Relaxed structures: In5P3S3

In In5P3S3, one In atom in 15 (next to 1 P and 3 S) was replaced by Zn, Tl or Pb. All runs used one cell of 33 atoms, in which the atoms and the lattice relaxed.

Zn substituting for In (next to 1 P and 3 S) in In5P3S3 (Pm), 1 in 15, spin-polarized, relaxed in r2SCAN:
33
Lattice="-4.064 -0.02 -5.8619 8.122 0.0037 -5.8577 -0.0239 -12.2165 -0.0256" pbc="T T T"
In 4.117 -4.185 -11.603
P 1.993 -12.217 -10.243
S 2.009 -8.039 -10.221
S 2.04 -4.227 -10.162
In 1.958 -10.111 -8.777
In 6.078 -10.135 -8.783
In 2.027 -2.103 -8.788
In 6.103 -2.051 -8.737
P 4.025 -10.111 -7.316
P -0.058 -9.993 -7.277
S 4.094 -6.109 -7.293
P -0.016 -2.156 -7.293
P 4.051 -2.106 -7.271
S -0.492 -6.241 -7.119
In -0.031 -12.173 -5.971
In -4.074 -12.224 -5.87
In 4.015 -12.204 -5.882
In -3.99 -8.11 -5.754
Zn -0.101 -8.121 -5.779
In 3.971 -8.035 -5.838
In -0.056 -4.23 -5.789
In 4.061 -4.204 -5.834
P -2.025 -12.226 -4.39
P 1.971 -12.205 -4.4
S 1.883 -8.05 -4.441
S -1.965 -8.091 -4.296
S 2.011 -4.212 -4.323
S -2.017 -4.185 -4.188
In 2.022 -10.07 -2.974
In 2.02 -2.089 -2.951
P -0.004 -10.107 -1.439
P 0.021 -2.12 -1.391
S 0.54 -6.111 -1.309

Zn substituting for In (next to 1 P and 3 S) in In5P3S3 (Pm), 1 in 15, spin-polarized, relaxed in PBEsol:
33
Lattice="-4.0174 -0.0194 -5.8343 8.0307 -0.0171 -5.8313 -0.0023 -12.1425 -0.0391" pbc="T T T"
In 4.034 -4.214 -11.583
P 1.988 -12.16 -10.199
S 1.997 -7.977 -10.163
S 2.002 -4.25 -10.077
In 1.945 -10.055 -8.762
In 1.988 -2.122 -8.748
P 4.012 -10.043 -7.308
S 3.866 -6.071 -7.265
P -0.014 -9.931 -7.2
S -0.026 -6.222 -7.15
P -0.002 -2.159 -7.205
P 4.011 -2.126 -7.241
In 0.006 -12.112 -5.947
In 4.002 -12.142 -5.908
In -3.95 -8.006 -5.79
Zn -0.002 -8.026 -5.758
In 3.938 -7.997 -5.796
In 0 -4.267 -5.75
In 3.998 -4.191 -5.763
P -1.991 -12.153 -4.382
P 1.998 -12.141 -4.371
S 1.907 -7.994 -4.35
S -1.912 -7.978 -4.344
S -2.005 -4.23 -4.199
S 2.01 -4.224 -4.209
In -1.993 -10.031 -2.985
In 2.048 -10.027 -2.947
In -1.997 -2.091 -2.913
In 2.017 -2.089 -2.91
P 0.007 -10.038 -1.451
S 0.161 -6.057 -1.419
P 0.006 -2.108 -1.387
In -0.003 -12.128 -0.051

Tl substituting for In (next to 1 P and 3 S) in In5P3S3 (Pm), 1 in 15, relaxed in r2SCAN:
33
Lattice="-4.1103 -0.0048 -5.8483 8.2177 -0.0042 -5.8462 -0.0006 -12.3021 -0.0096" pbc="T T T"
In 4.105 -8.087 -11.626
In 4.108 -4.245 -11.629
P 2.058 -0.021 -10.206
S 2.053 -8.126 -10.119
S 2.053 -4.206 -10.12
In 2.072 -10.228 -8.764
In 6.156 -10.197 -8.752
In 2.057 -2.112 -8.744
In 6.16 -2.102 -8.737
P -0.002 -10.237 -7.301
P 4.107 -10.184 -7.254
S 0.006 -6.062 -7.287
P 0 -2.126 -7.258
S 4.111 -6.167 -7.219
P 4.106 -2.144 -7.25
Tl -0.005 -8.076 -5.879
In 4.109 -8.088 -5.774
In -0.001 -4.203 -5.766
In 4.107 -4.246 -5.781
In -0.006 -0.019 -5.83
In 4.107 -0.013 -5.847
P -2.063 -12.3 -4.353
S -2.095 -8.091 -4.25
S -2.056 -4.192 -4.268
S 2.053 -4.197 -4.266
P 2.054 -0.009 -4.349
S 2.09 -8.09 -4.247
In 2.039 -10.202 -2.924
In 2.053 -2.103 -2.89
P -0.003 -10.17 -1.419
S 0.005 -6.156 -1.375
P -0.001 -2.135 -1.406
In 0.005 0 -0.009

Tl substituting for In (next to 1 P and 3 S) in In5P3S3 (Pm), 1 in 15, relaxed in PBEsol:
33
Lattice="-4.0835 -0.0043 -5.809 8.163 -0.0048 -5.8062 0.0006 -12.2217 -0.0093" pbc="T T T"
In 4.078 -8.027 -11.543
In 4.079 -4.225 -11.546
P 2.044 -0.021 -10.139
S 2.04 -8.032 -10.029
S 2.037 -4.22 -10.028
In 2.058 -10.15 -8.712
In 6.116 -10.121 -8.7
In 2.043 -2.109 -8.693
In 6.118 -2.099 -8.687
S 0.007 -6.025 -7.261
P -0.001 -10.159 -7.25
P 4.08 -10.112 -7.204
S 4.087 -6.127 -7.198
P -0.001 -2.117 -7.21
P 4.078 -2.137 -7.2
Tl -0.003 -8.014 -5.825
In -0.007 -0.017 -5.8
In 4.08 -0.014 -5.814
In 4.084 -8.028 -5.732
In -0.002 -4.183 -5.726
In 4.079 -4.226 -5.737
P -2.049 -12.219 -4.325
P 2.04 -0.009 -4.321
S -2.078 -7.998 -4.202
S 2.075 -7.998 -4.199
S -2.043 -4.205 -4.219
S 2.039 -4.211 -4.216
In 2.028 -10.125 -2.911
In 2.039 -2.101 -2.88
P -0.001 -10.097 -1.409
S 0.006 -6.116 -1.393
P -0.002 -2.128 -1.396
In 0.005 -0.001 -0.017

Pb substituting for In (next to 1 P and 3 S) in In5P3S3 (Pm), 1 in 15, spin-polarized, relaxed in r2SCAN:
33
Lattice="-4.1376 0.0234 -5.8507 8.2741 0.0237 -5.85 -0.0003 -12.3159 0.0493" pbc="T T T"
In 4.133 -4.206 -11.66
In 4.088 -8.075 -11.584
S 2.071 -4.157 -10.15
P 2.081 0.026 -10.228
S 2.072 -8.1 -10.06
In 2.084 -2.065 -8.768
In 6.2 -2.064 -8.761
In 2.081 -10.205 -8.701
In 6.165 -10.202 -8.689
S 0.014 -6.007 -7.304
P 4.139 -2.133 -7.272
P 0.005 -2.047 -7.302
P 0.019 -10.179 -7.224
P 4.122 -10.202 -7.186
S 4.125 -6.191 -7.187
In 0.002 -12.274 -5.792
In 4.136 -4.236 -5.796
In 0.004 -4.111 -5.822
In 4.132 -0.015 -5.84
In 4.18 -8.1 -5.719
Pb -0.002 -7.939 -5.635
P -2.078 0.012 -4.372
P 2.065 0.011 -4.356
S -2.058 -4.162 -4.322
S 2.055 -4.159 -4.307
S -2.291 -8.074 -4.085
S 2.278 -8.057 -4.078
In 2.058 -2.083 -2.903
In 2.094 -10.212 -2.843
P -0.006 -10.195 -1.396
S 0.012 -6.211 -1.352
P -0.007 -2.147 -1.429
In 0.002 -0.008 -0.029

Pb substituting for In (next to 1 P and 3 S) in In5P3S3 (Pm), 1 in 15, spin-polarized, relaxed in PBEsol:
33
Lattice="-4.1107 0.0274 -5.8071 8.22 0.0274 -5.8061 0 -12.2298 0.0575" pbc="T T T"
In 4.104 -4.176 -11.571
In 4.064 -7.997 -11.48
P 2.068 0.034 -10.153
S 2.056 -4.165 -10.054
S 2.06 -7.989 -9.948
In 2.07 -2.057 -8.712
In 2.069 -10.114 -8.635
In 6.126 -10.106 -8.621
S 0.001 -5.981 -7.266
P 0.018 -10.094 -7.161
S 4.102 -6.154 -7.163
P 4.112 -2.12 -7.219
P 0.005 -2.04 -7.249
P 4.096 -10.117 -7.12
In 4.111 -4.213 -5.755
In 0.004 -4.096 -5.776
In 4.105 -0.012 -5.803
In 0.002 -12.187 -5.748
In 4.153 -8.029 -5.657
Pb -0.002 -7.882 -5.576
P -2.065 -12.208 -4.283
S -2.046 -4.166 -4.272
S 2.044 -4.172 -4.257
P 2.052 0.016 -4.324
S -2.267 -7.963 -4.023
S 2.257 -7.947 -4.015
In -2.06 -2.077 -2.9
In 2.045 -2.079 -2.892
In 2.078 -10.122 -2.821
P -0.005 -10.112 -1.373
S 0.011 -6.172 -1.368
P -0.007 -2.136 -1.42
In 0.002 -0.007 -0.036
